Relaxed structures from a DFT study of an Al dangling bond (backed by three N) near the interface of Si3N4 on the polar faces of Al0.25Ga0.75N

They can include metastable forms and reference structures, such as a clean host or a free molecule. Learned potentials proposed many of the starting structures, and made any amorphous part.

A reaction's end (Al20Ga55H22N146Si50, net moment 1 μB), relaxed in r2SCAN:
293
Lattice="11.4786 0 0 -0.4415 11.4701 0 -0.3003 -0.2072 23.7841" pbc="T T T"
H 7.272 10.323 0.018
N 10.196 1.2 0.476
N 0.041 6.63 0.539
N 9.172 4.406 0.68
N 6.989 1.98 0.78
N 3.831 2.715 0.834
N 0.748 3.521 0.838
N 6.088 5.026 0.765
N 2.125 8.899 0.835
N 10.562 9.681 0.816
N 4.303 11.08 0.777
N 1.635 0.417 0.942
N 3.101 5.805 0.94
N 8.303 7.371 0.916
N 5.243 8.042 0.904
N 7.467 10.424 1.003
Ga 8.74 2.497 1.242
Ga 10.139 7.857 1.327
Al 9.249 10.968 1.31
Ga 6.535 0.279 1.422
Ga 3.359 0.894 1.436
Al 0.404 1.679 1.353
Ga 5.688 3.188 1.395
Ga 10.95 4.872 1.398
Ga 7.834 5.572 1.442
Al 4.763 6.27 1.445
Ga 1.792 7.049 1.369
Al 0.839 10.188 1.408
Ga 2.578 4.098 1.454
Ga 6.986 8.633 1.537
Ga 3.902 9.33 1.492
N 8.79 2.515 3.25
N 9.228 10.939 3.228
N 0.359 1.756 3.269
N 10.965 4.846 3.309
N 10.103 7.843 3.287
N 0.862 10.077 3.319
N 6.528 0.208 3.369
N 3.492 0.955 3.382
N 5.663 3.322 3.354
N 2.577 4.058 3.401
N 7.825 5.548 3.364
N 4.825 6.33 3.367
N 1.737 7.114 3.365
N 6.948 8.615 3.446
N 3.898 9.321 3.416
Ga 1.685 0.446 3.917
Ga 10.098 1.243 3.939
Ga 6.998 2.014 3.93
Ga 9.202 4.287 3.948
Al 3.043 5.831 3.921
Ga 10.548 9.65 3.925
Ga 3.904 2.755 3.984
Ga 0.806 3.519 3.963
Al 6.088 5.058 3.971
Ga -0.03 6.61 3.985
Ga 8.332 7.344 3.971
Al 5.217 8.08 4.011
Al 2.139 8.857 3.992
Ga 7.456 10.435 3.965
Ga 4.346 11.144 4.032
N 3.002 5.848 5.846
N 1.697 0.463 5.889
N 10.1 1.23 5.891
N 6.991 1.959 5.902
N 3.899 2.753 5.926
N 0.778 3.546 5.919
N 9.254 4.301 5.898
N 6.108 5.045 5.856
N -0.026 6.56 5.935
N 8.335 7.361 5.906
N 5.194 8.133 5.891
N 2.168 8.854 5.893
N 10.538 9.653 5.876
N 7.425 10.457 5.917
N 4.373 11.131 5.984
Al 6.552 0.214 6.532
Ga 8.765 2.5 6.513
Ga 5.673 3.261 6.533
Ga 2.575 4.056 6.517
Al 10.984 4.806 6.516
Ga 7.875 5.559 6.495
Ga 4.777 6.324 6.517
Al 1.724 7.099 6.49
Ga 10.114 7.872 6.522
Ga 6.979 8.646 6.504
Al 3.895 9.368 6.524
Ga 0.835 10.147 6.544
Ga 9.213 10.918 6.538
Ga 3.458 0.966 6.56
Ga 0.388 1.74 6.555
N 6.545 0.217 8.437
N 10.991 4.796 8.41
N 7.83 5.554 8.43
N 1.73 7.103 8.38
N 6.95 8.631 8.449
N 3.924 9.333 8.414
N 3.431 1.006 8.522
N 0.424 1.706 8.531
N 8.764 2.502 8.457
N 5.637 3.286 8.491
N 2.621 4.014 8.478
N 4.833 6.321 8.476
N 10.106 7.905 8.458
N 0.852 10.196 8.513
N 9.218 10.919 8.488
Ga 9.202 4.314 9.03
Ga -0.036 6.607 9.022
Ga 8.317 7.361 9.012
Al 5.226 8.097 9.033
Ga 10.093 1.235 9.11
Ga 6.986 1.999 9.095
Al 3.904 2.761 9.1
Ga 0.848 3.533 9.111
Al 6.111 5.036 9.05
Ga 3.026 5.824 9.09
Ga 2.154 8.866 9.122
Ga 7.439 10.412 9.093
Ga 4.317 11.137 9.066
Al 1.728 0.455 9.161
Ga 10.563 9.684 9.171
N 6.131 5.005 10.943
N -0.013 6.644 10.945
N 8.341 7.379 10.921
N 5.213 8.098 10.919
N 3.908 2.773 11
N 9.197 4.313 10.954
N 2.969 5.854 11.037
N 4.273 11.056 11.007
N 1.701 0.471 11.085
N 10.088 1.305 11.064
N 7.047 1.984 11.067
N 0.829 3.522 11.114
N 2.172 8.825 11.091
N 7.454 10.419 11.056
N 10.56 9.728 11.161
Ga 10.967 4.877 11.525
Ga 6.479 0.167 11.596
Al 0.378 1.739 11.582
Al 8.793 2.579 11.585
Ga 5.676 3.234 11.631
Ga 7.861 5.622 11.584
Ga 4.788 6.282 11.557
Ga 10.098 7.896 11.593
Ga 6.989 8.604 11.566
Al 3.924 9.276 11.613
Ga 3.489 0.976 11.704
Al 1.67 7.084 11.677
Ga 2.614 4.07 11.78
Ga 9.178 11.016 11.776
Ga 0.907 10.137 11.896
H 0.023 0.205 13.1
H 0.198 1.095 13.222
H 3.741 1.138 13.29
N 6.081 0.007 13.423
N 8.947 2.939 13.394
N 10.791 5.205 13.452
N 8.075 5.772 13.5
N 5.008 6.111 13.455
N 9.992 7.821 13.491
N 6.979 8.283 13.453
N 1.395 7.149 13.551
N 4.059 8.69 13.563
N 5.568 3.146 13.722
N 2.95 4.279 13.655
N 8.995 0.004 13.83
N 1.588 9.824 13.838
H 6.539 3.39 13.949
H -0.016 4.54 13.868
Si 9.147 4.566 13.936
Si 8.396 7.419 14.007
Si 5.489 7.619 14.046
H 4.258 9.625 13.959
Si -0.215 6.845 14.116
Si 4.553 4.658 14.21
H 0.446 2.658 14.286
Si 2.386 8.337 14.326
Si 5.574 1.341 14.442
H 9.29 10.968 14.373
Si 6.935 11.189 14.496
Si 8.814 1.722 14.581
N 0.545 3.39 14.996
Si 2.17 3.899 15.116
Si 0.876 10.593 15.114
N 7.23 1.394 15.153
N 1.496 0.805 15.368
N 9.198 4.319 15.604
N 10.654 10.632 15.561
N 3.358 2.729 15.703
N 8.463 7.862 15.716
N 4.637 0.454 15.771
N 10.087 1.832 15.772
N 5.686 7.65 15.759
N 6.572 10.175 15.794
N 4.7 4.828 15.944
N -0.387 6.793 15.87
Si 10.61 3.453 16.027
N 2.803 8.037 16.017
Si 3.001 1.169 16.14
Si -0.122 0.794 16.156
H 9.04 5.112 16.212
N 1.943 5.249 16.245
Si 7.03 8.588 16.298
Si 4.527 3.336 16.837
Si 9.802 7.585 16.754
Si 4.368 7.922 16.755
N 1.285 10.03 16.762
Si 5.254 10.86 16.783
H 6.411 2.059 16.923
Si 0.495 5.75 17.005
Si 3.437 5.389 17.054
Si -0.364 10.191 17.174
N 4.239 9.568 17.395
N 11.071 4.202 17.468
Si 2.505 9.16 17.457
N 5.686 2.359 17.581
H 6.807 6.042 17.692
N 2.578 1.349 17.788
N 10.301 8.907 17.81
N -0.151 0.311 17.88
N 9.394 6.43 17.943
N 6.846 0.117 18.035
N 4.052 6.693 17.956
N 7.08 8.763 18.012
N 3.483 3.998 18.052
H 2.03 0.609 18.201
N 0.603 6.739 18.445
H 8.733 2.134 18.521
Si 7.923 5.987 18.649
Si 7.365 10.356 18.74
Si 2.66 2.728 18.793
Si 10.056 3.88 18.909
Si 5.909 1.273 19.011
N 9.636 2.2 18.986
N 8.349 4.423 19.196
Si 10.563 6.507 19.227
N 2.1 8.843 19.195
Si 10.352 0.679 19.29
N 8.97 10.665 19.371
Si 10.103 9.29 19.509
Si 6.496 8.12 19.576
Si 4.269 6.272 19.678
N 4.971 -0.066 19.813
N 1.287 3.021 19.825
Si 1.601 7.261 19.798
N 10.923 4.972 19.934
N 3.8 2.3 19.981
N 5.42 4.899 20.019
N 2.56 5.853 20.133
N 7.493 6.856 20.104
N 4.888 7.919 20.129
N 6.392 2.473 20.232
N 9.896 7.762 20.179
N 6.632 9.749 20.177
Si 7.104 4.041 20.295
N 2.134 0.314 20.368
Si 1.712 10.058 20.441
Si 1.118 4.648 20.471
N -0.034 9.883 20.465
Si 4.887 3.367 20.611
Si 3.767 0.739 20.653
Si 4.776 9.733 20.661
Si 1.12 1.592 20.912
N 10.981 0.93 21.006
H -0.392 10.697 20.979
Si 8.689 7.367 21.327
N 0.703 7.364 21.419
H 0.163 8.229 21.378
N 3.133 9.873 21.536
Si 7.256 10.09 21.775
N 8.362 0.279 22.019
N 7.344 4.318 22.035
N 0.77 4.825 22.185
N 9.543 6.025 22.22
N 8.202 8.742 22.178
N 4.067 0.94 22.332
N 4.503 3.646 22.268
N 5.526 10.145 22.265
H 7.558 0.823 22.357
Si 9.802 1.254 22.379
N 1.663 2.293 22.397
N 10.103 3.033 22.38
H 5.469 6.139 22.392
Si -0.166 6.239 22.503
Si 8.953 4.401 22.689
Si 5.761 4.749 22.795
Si 4.045 10.826 22.812
Si 3.418 2.412 22.898
Si 0.366 3.347 22.899
H 1.902 8.672 23.597
H 10.21 9.451 23.575
H 7.945 7.323 23.689
H 4.972 7.895 23.668

A reaction's end (Al20Ga55H22N146Si50, net moment 1 μB), relaxed in r2SCAN:
293
Lattice="11.4786 0 0 -0.4415 11.4701 0 -0.3003 -0.2072 23.7841" pbc="T T T"
H 7.273 10.322 0.018
N 10.196 1.2 0.476
N 0.041 6.63 0.539
N 9.172 4.406 0.68
N 6.989 1.98 0.779
N 3.831 2.715 0.834
N 0.748 3.521 0.838
N 6.088 5.026 0.765
N 2.125 8.899 0.835
N 10.562 9.681 0.816
N 4.303 11.08 0.777
N 1.635 0.417 0.942
N 3.101 5.805 0.94
N 8.303 7.371 0.916
N 5.243 8.042 0.904
N 7.468 10.424 1.003
Ga 8.74 2.497 1.242
Ga 10.139 7.857 1.327
Al 9.249 10.968 1.311
Ga 6.535 0.279 1.422
Ga 3.359 0.894 1.436
Al 0.404 1.679 1.353
Ga 5.688 3.188 1.395
Ga 10.95 4.872 1.398
Ga 7.834 5.572 1.442
Al 4.763 6.27 1.445
Ga 1.792 7.049 1.369
Al 0.84 10.188 1.408
Ga 2.578 4.098 1.454
Ga 6.986 8.633 1.537
Ga 3.902 9.33 1.492
N 8.79 2.515 3.25
N 9.228 10.939 3.228
N 0.359 1.756 3.269
N 10.965 4.846 3.309
N 10.103 7.843 3.287
N 0.862 10.077 3.319
N 6.528 0.208 3.369
N 3.492 0.955 3.382
N 5.663 3.322 3.354
N 2.577 4.058 3.401
N 7.825 5.548 3.364
N 4.825 6.33 3.367
N 1.737 7.114 3.365
N 6.948 8.615 3.445
N 3.898 9.321 3.416
Ga 1.685 0.446 3.916
Ga 10.098 1.243 3.939
Ga 6.998 2.014 3.93
Ga 9.202 4.287 3.948
Al 3.043 5.831 3.921
Ga 10.548 9.65 3.925
Ga 3.904 2.755 3.984
Ga 0.806 3.519 3.963
Al 6.088 5.058 3.971
Ga -0.031 6.61 3.985
Ga 8.332 7.344 3.971
Al 5.217 8.08 4.011
Al 2.139 8.857 3.991
Ga 7.456 10.435 3.965
Ga 4.346 11.144 4.032
N 3.002 5.848 5.846
N 1.697 0.463 5.889
N 10.1 1.23 5.891
N 6.991 1.959 5.902
N 3.899 2.753 5.926
N 0.778 3.546 5.918
N 9.254 4.301 5.897
N 6.108 5.045 5.856
N -0.026 6.56 5.935
N 8.335 7.361 5.906
N 5.194 8.133 5.891
N 2.168 8.854 5.892
N 10.538 9.653 5.876
N 7.425 10.457 5.917
N 4.373 11.131 5.984
Al 6.552 0.214 6.532
Ga 8.765 2.501 6.513
Ga 5.673 3.261 6.533
Ga 2.575 4.056 6.517
Al 10.983 4.806 6.515
Ga 7.875 5.559 6.495
Ga 4.777 6.324 6.517
Al 1.724 7.099 6.49
Ga 10.114 7.872 6.522
Ga 6.979 8.646 6.504
Al 3.895 9.368 6.524
Ga 0.836 10.147 6.544
Ga 9.213 10.918 6.538
Ga 3.458 0.966 6.56
Ga 0.388 1.74 6.555
N 6.545 0.216 8.437
N 10.991 4.796 8.41
N 7.83 5.553 8.43
N 1.73 7.103 8.38
N 6.95 8.631 8.449
N 3.924 9.333 8.415
N 3.431 1.005 8.522
N 0.424 1.706 8.531
N 8.763 2.502 8.457
N 5.637 3.286 8.491
N 2.621 4.014 8.477
N 4.833 6.321 8.476
N 10.106 7.905 8.458
N 0.852 10.196 8.513
N 9.218 10.919 8.488
Ga 9.202 4.314 9.03
Ga -0.036 6.607 9.022
Ga 8.317 7.36 9.012
Al 5.226 8.097 9.033
Ga 10.092 1.235 9.11
Ga 6.985 1.999 9.095
Al 3.904 2.761 9.1
Ga 0.848 3.533 9.111
Al 6.11 5.036 9.05
Ga 3.026 5.823 9.09
Ga 2.154 8.866 9.122
Ga 7.439 10.411 9.093
Ga 4.317 11.137 9.066
Al 1.728 0.455 9.16
Ga 10.563 9.684 9.17
N 6.13 5.005 10.944
N -0.013 6.643 10.945
N 8.341 7.379 10.921
N 5.213 8.098 10.92
N 3.908 2.773 11
N 9.197 4.313 10.954
N 2.969 5.854 11.037
N 4.273 11.056 11.007
N 1.701 0.471 11.084
N 10.088 1.305 11.064
N 7.047 1.984 11.067
N 0.829 3.522 11.114
N 2.172 8.825 11.091
N 7.454 10.419 11.057
N 10.56 9.727 11.16
Ga 10.967 4.877 11.525
Ga 6.48 0.167 11.596
Al 0.378 1.739 11.58
Al 8.793 2.579 11.585
Ga 5.676 3.234 11.631
Ga 7.861 5.622 11.584
Ga 4.788 6.281 11.557
Ga 10.098 7.896 11.593
Ga 6.989 8.604 11.566
Al 3.924 9.276 11.613
Ga 3.489 0.976 11.704
Al 1.67 7.084 11.677
Ga 2.614 4.07 11.78
Ga 9.179 11.016 11.776
Ga 0.907 10.137 11.895
H 0.021 0.207 13.096
H 0.198 1.097 13.223
H 3.739 1.137 13.29
N 6.081 0.008 13.424
N 8.947 2.939 13.394
N 10.791 5.204 13.452
N 8.075 5.772 13.5
N 5.008 6.111 13.455
N 9.992 7.821 13.49
N 6.979 8.283 13.453
N 1.395 7.149 13.551
N 4.059 8.69 13.563
N 5.568 3.146 13.722
N 2.95 4.279 13.656
N 8.996 0.004 13.83
N 1.588 9.824 13.838
H 6.54 3.39 13.949
H -0.016 4.54 13.868
Si 9.147 4.566 13.936
Si 8.396 7.419 14.007
Si 5.489 7.619 14.046
H 4.258 9.625 13.959
Si -0.215 6.846 14.116
Si 4.553 4.658 14.21
H 0.446 2.658 14.287
Si 2.386 8.337 14.326
Si 5.575 1.341 14.442
H 9.29 10.968 14.374
Si 6.935 11.189 14.496
Si 8.814 1.722 14.582
N 0.545 3.39 14.996
Si 2.17 3.899 15.116
Si 0.876 10.594 15.113
N 7.23 1.394 15.153
N 1.497 0.805 15.368
N 9.198 4.319 15.604
N 10.654 10.633 15.561
N 3.358 2.73 15.704
N 8.463 7.862 15.716
N 4.637 0.454 15.771
N 10.087 1.832 15.772
N 5.686 7.65 15.759
N 6.572 10.175 15.794
N 4.7 4.829 15.944
N -0.387 6.793 15.87
Si 10.61 3.454 16.028
N 2.803 8.037 16.017
Si 3.001 1.169 16.14
Si -0.121 0.794 16.157
H 9.04 5.112 16.212
N 1.943 5.249 16.245
Si 7.03 8.588 16.298
Si 4.527 3.336 16.837
Si 9.802 7.585 16.754
Si 4.368 7.922 16.755
N 1.285 10.03 16.761
Si 5.254 10.86 16.783
H 6.411 2.059 16.923
Si 0.495 5.75 17.005
Si 3.437 5.39 17.054
Si -0.364 10.191 17.174
N 4.239 9.568 17.395
N 11.071 4.203 17.468
Si 2.505 9.16 17.457
N 5.686 2.359 17.582
H 6.807 6.042 17.693
N 2.578 1.349 17.788
N 10.301 8.908 17.81
N -0.15 0.311 17.88
N 9.394 6.43 17.943
N 6.846 0.117 18.035
N 4.052 6.693 17.956
N 7.08 8.763 18.012
N 3.483 3.998 18.052
H 2.03 0.61 18.202
N 0.603 6.739 18.445
H 8.732 2.134 18.523
Si 7.923 5.987 18.649
Si 7.365 10.356 18.74
Si 2.66 2.728 18.793
Si 10.056 3.88 18.909
Si 5.909 1.273 19.011
N 9.636 2.2 18.986
N 8.349 4.423 19.196
Si 10.563 6.507 19.227
N 2.1 8.843 19.195
Si 10.352 0.679 19.29
N 8.97 10.665 19.371
Si 10.103 9.29 19.509
Si 6.496 8.12 19.575
Si 4.269 6.272 19.678
N 4.971 -0.066 19.813
N 1.287 3.022 19.825
Si 1.601 7.261 19.798
N 10.923 4.972 19.934
N 3.8 2.3 19.981
N 5.42 4.899 20.019
N 2.56 5.853 20.133
N 7.493 6.856 20.104
N 4.888 7.919 20.129
N 6.392 2.473 20.232
N 9.896 7.762 20.179
N 6.632 9.749 20.177
Si 7.104 4.041 20.295
N 2.134 0.314 20.368
Si 1.712 10.058 20.441
Si 1.118 4.649 20.471
N -0.034 9.883 20.465
Si 4.887 3.367 20.611
Si 3.767 0.74 20.653
Si 4.776 9.733 20.661
Si 1.12 1.592 20.912
N 10.981 0.93 21.006
H -0.392 10.697 20.979
Si 8.689 7.367 21.327
N 0.703 7.364 21.419
H 0.163 8.229 21.378
N 3.132 9.873 21.535
Si 7.255 10.09 21.775
N 8.362 0.279 22.019
N 7.344 4.318 22.035
N 0.77 4.825 22.185
N 9.543 6.025 22.22
N 8.201 8.742 22.178
N 4.067 0.94 22.332
N 4.503 3.646 22.268
N 5.526 10.145 22.265
H 7.558 0.823 22.356
Si 9.802 1.254 22.379
N 1.663 2.293 22.397
N 10.103 3.033 22.38
H 5.469 6.139 22.392
Si -0.166 6.239 22.503
Si 8.953 4.401 22.689
Si 5.761 4.749 22.795
Si 4.045 10.826 22.812
Si 3.418 2.411 22.898
Si 0.366 3.347 22.899
H 1.902 8.672 23.597
H 10.21 9.451 23.575
H 7.945 7.323 23.689
H 4.972 7.895 23.668

A reaction's end (Al20Ga55H22N146Si50, net moment 1 μB), relaxed in r2SCAN:
293
Lattice="11.4786 0 0 -0.4415 11.4701 0 -0.3003 -0.2072 23.7841" pbc="T T T"
H 7.281 10.309 0.013
N 10.196 1.199 0.468
N 0.039 6.631 0.54
N 9.171 4.407 0.677
N 6.989 1.978 0.772
N 3.83 2.715 0.833
N 0.747 3.522 0.838
N 6.09 5.025 0.766
N 2.128 8.894 0.827
N 10.564 9.678 0.809
N 4.302 11.08 0.773
N 1.637 0.414 0.933
N 3.103 5.802 0.935
N 8.304 7.367 0.915
N 5.245 8.039 0.9
N 7.469 10.42 0.998
Ga 8.739 2.496 1.24
Al 0.406 1.675 1.346
Ga 10.14 7.856 1.328
Al 9.252 10.965 1.305
Ga 6.538 0.275 1.416
Ga 3.359 0.893 1.433
Ga 5.689 3.185 1.394
Ga 10.948 4.87 1.398
Ga 7.834 5.569 1.444
Al 4.764 6.267 1.445
Ga 1.794 7.046 1.366
Al 0.843 10.184 1.401
Ga 2.579 4.097 1.455
Ga 6.987 8.629 1.534
Ga 3.904 9.328 1.485
N 8.795 2.508 3.244
N 9.234 10.931 3.221
N 0.364 1.749 3.26
N 10.969 4.838 3.307
N 10.109 7.835 3.284
N 0.87 10.069 3.311
N 6.534 0.201 3.361
N 3.499 0.95 3.375
N 5.668 3.315 3.35
N 2.582 4.051 3.4
N 7.83 5.539 3.363
N 4.831 6.322 3.365
N 1.744 7.105 3.36
N 6.953 8.607 3.441
N 3.906 9.314 3.409
Ga 1.692 0.441 3.907
Ga 10.104 1.235 3.932
Ga 7.003 2.007 3.927
Ga 9.207 4.278 3.947
Al 3.05 5.822 3.92
Ga 10.555 9.643 3.919
Ga 3.91 2.747 3.984
Ga 0.811 3.51 3.96
Al 6.093 5.049 3.971
Ga -0.023 6.6 3.981
Ga 8.336 7.335 3.967
Al 5.223 8.072 4.007
Al 2.147 8.848 3.983
Ga 7.462 10.428 3.959
Ga 4.352 11.137 4.026
N 3.013 5.833 5.844
N 1.709 0.456 5.874
N 10.109 1.218 5.881
N 6.999 1.949 5.895
N 3.909 2.741 5.925
N 0.787 3.532 5.913
N 9.263 4.287 5.895
N 6.117 5.032 5.856
N -0.013 6.54 5.929
N 8.342 7.346 5.9
N 5.205 8.121 5.886
N 2.184 8.838 5.882
N 10.551 9.638 5.868
N 7.434 10.447 5.909
N 4.383 11.12 5.977
Al 6.561 0.204 6.528
Ga 8.773 2.485 6.511
Ga 5.683 3.248 6.534
Ga 2.582 4.04 6.517
Al 10.994 4.786 6.515
Ga 7.886 5.543 6.494
Ga 4.788 6.312 6.513
Al 1.736 7.085 6.481
Ga 10.125 7.851 6.504
Ga 6.99 8.636 6.498
Al 3.909 9.357 6.519
Ga 0.856 10.138 6.521
Ga 9.224 10.907 6.53
Ga 3.468 0.954 6.558
Ga 0.396 1.724 6.55
N 6.558 0.207 8.429
N 8.772 2.483 8.45
N 11.005 4.766 8.412
N 7.843 5.533 8.433
N 1.745 7.084 8.373
N 10.121 7.866 8.437
N 6.966 8.617 8.441
N 3.946 9.322 8.409
N 3.446 0.992 8.522
N 0.436 1.682 8.518
N 5.647 3.273 8.493
N 2.627 3.996 8.478
N 4.845 6.308 8.473
N 0.891 10.186 8.479
N 9.238 10.896 8.473
Ga 9.214 4.284 9.033
Al 6.121 5.021 9.046
Ga -0.017 6.575 9.005
Ga 8.327 7.345 8.993
Al 5.244 8.084 9.025
Ga 10.104 1.214 9.119
Ga 7 1.984 9.101
Al 3.915 2.747 9.098
Ga 0.858 3.494 9.123
Ga 3.039 5.802 9.083
Ga 2.176 8.849 9.101
Ga 10.604 9.656 9.11
Ga 7.456 10.405 9.092
Ga 4.338 11.128 9.068
Al 1.74 0.442 9.154
N 6.142 5 10.943
N 0.012 6.593 10.943
N 8.36 7.366 10.916
N 5.237 8.083 10.914
N 10.089 1.283 11.05
N 3.914 2.759 10.999
N 9.206 4.288 10.966
N 2.986 5.829 11.032
N 7.463 10.415 11.044
N 4.291 11.049 11.015
N 1.713 0.445 11.087
N 7.051 1.977 11.075
N 0.838 3.476 11.123
N 2.219 8.789 11.073
N 10.67 9.643 11.061
Ga 10.985 4.827 11.512
Ga 4.801 6.275 11.55
Ga 10.133 7.869 11.475
Ga 7.009 8.615 11.55
Ga 6.507 0.159 11.624
Al 8.803 2.541 11.612
Ga 5.681 3.228 11.629
Ga 7.876 5.606 11.558
Al 3.955 9.267 11.595
Ga 3.5 0.963 11.696
Al 0.36 1.685 11.656
Al 1.697 7.06 11.66
Ga 2.612 4.046 11.774
Ga 0.958 10.103 11.823
Ga 9.255 10.943 11.809
H 0.277 1.583 13.241
H 3.775 1.17 13.303
N 6.055 0.043 13.449
N 8.905 2.969 13.425
N 10.79 5.226 13.45
N 6.956 8.291 13.445
N 8.117 5.813 13.482
N 4.995 6.13 13.456
N 1.411 7.158 13.548
N 10.012 7.854 13.491
N 4.053 8.719 13.56
N 5.53 3.185 13.697
N 2.925 4.294 13.655
H 10.201 8.826 13.764
N 1.542 9.829 13.824
H 6.502 3.399 13.948
H -0.029 4.546 13.887
Si 9.143 4.58 13.946
H 4.268 9.659 13.94
N 8.906 0.131 14.001
Si 8.322 7.422 14.023
Si 5.464 7.638 14.046
Si -0.146 6.788 14.145
Si 4.531 4.675 14.202
H 0.41 2.672 14.286
Si 2.388 8.372 14.322
Si 5.481 1.376 14.434
H 9.241 11.076 14.419
Si 6.879 11.284 14.573
Si 8.74 1.784 14.661
N 0.521 3.417 14.996
Si 2.151 3.905 15.115
Si 0.875 10.626 15.112
N 7.116 1.491 15.207
N 1.471 0.827 15.389
N 10.647 10.637 15.543
N 9.199 4.362 15.615
N 3.344 2.737 15.704
N 8.463 7.914 15.7
N 4.577 0.445 15.787
N 10.047 1.876 15.835
N 5.678 7.667 15.76
N 6.516 10.202 15.811
N 4.683 4.839 15.94
N -0.392 6.81 15.873
Si 10.604 3.48 16.046
N 2.795 8.058 16.009
Si -0.159 0.813 16.144
Si 2.971 1.183 16.163
H 9.038 5.149 16.23
N 1.929 5.268 16.241
Si 7.008 8.628 16.299
Si 4.511 3.348 16.84
Si 9.79 7.607 16.762
Si 4.356 7.935 16.759
N 1.277 10.042 16.757
Si 5.207 10.876 16.801
H 6.365 2.056 16.908
Si 3.425 5.403 17.05
Si 0.491 5.758 17.024
Si -0.371 10.208 17.167
N 4.221 9.57 17.42
N 11.065 4.231 17.483
Si 2.489 9.171 17.465
N 5.656 2.363 17.588
H 6.795 6.054 17.69
N 2.54 1.374 17.804
N 10.292 8.925 17.805
N -0.172 0.318 17.87
N 9.379 6.448 17.937
N 6.828 0.13 18.042
N 4.036 6.706 17.954
N 7.077 8.776 18.012
N 3.463 4.015 18.051
H 1.966 0.648 18.206
N 0.59 6.758 18.449
H 8.751 2.148 18.481
Si 7.909 6 18.65
Si 7.35 10.372 18.741
Si 2.642 2.751 18.802
Si 10.048 3.894 18.923
Si 5.897 1.289 19.013
N 9.627 2.215 18.995
N 8.34 4.437 19.195
Si 10.549 6.522 19.229
N 2.081 8.856 19.199
Si 10.341 0.691 19.289
N 8.957 10.678 19.37
Si 10.091 9.306 19.509
Si 6.485 8.133 19.576
Si 4.257 6.284 19.678
N 4.955 -0.051 19.812
N 1.267 3.039 19.831
Si 1.588 7.277 19.807
N 10.91 4.992 19.942
N 3.781 2.321 19.99
N 5.408 4.912 20.016
N 2.547 5.868 20.135
N 7.483 6.869 20.103
N 4.876 7.93 20.126
N 6.379 2.487 20.232
N 9.882 7.777 20.174
N 6.619 9.761 20.175
Si 7.095 4.051 20.295
N 2.122 0.326 20.372
Si 1.699 10.072 20.446
Si 1.107 4.664 20.478
N -0.048 9.896 20.466
Si 4.875 3.382 20.613
Si 3.754 0.756 20.652
Si 4.762 9.747 20.658
Si 1.109 1.605 20.915
N 10.971 0.94 21.003
H -0.407 10.712 20.979
Si 8.679 7.379 21.328
N 0.689 7.377 21.423
H 0.148 8.241 21.383
N 3.12 9.881 21.535
Si 7.244 10.103 21.773
N 8.351 0.291 22.016
N 7.34 4.326 22.033
N 0.761 4.837 22.189
N 9.533 6.038 22.221
N 8.192 8.756 22.174
N 4.059 0.949 22.33
N 4.497 3.657 22.271
N 5.515 10.155 22.26
H 7.55 0.834 22.361
Si 9.794 1.261 22.378
N 1.657 2.304 22.398
N 10.1 3.042 22.377
H 5.47 6.146 22.396
Si -0.176 6.248 22.508
Si 8.949 4.409 22.689
Si 5.758 4.754 22.799
Si 4.036 10.834 22.81
Si 3.414 2.42 22.899
Si 0.361 3.355 22.901
H 1.905 8.666 23.59
H 10.212 9.447 23.569
H 7.947 7.312 23.688
H 4.974 7.888 23.663
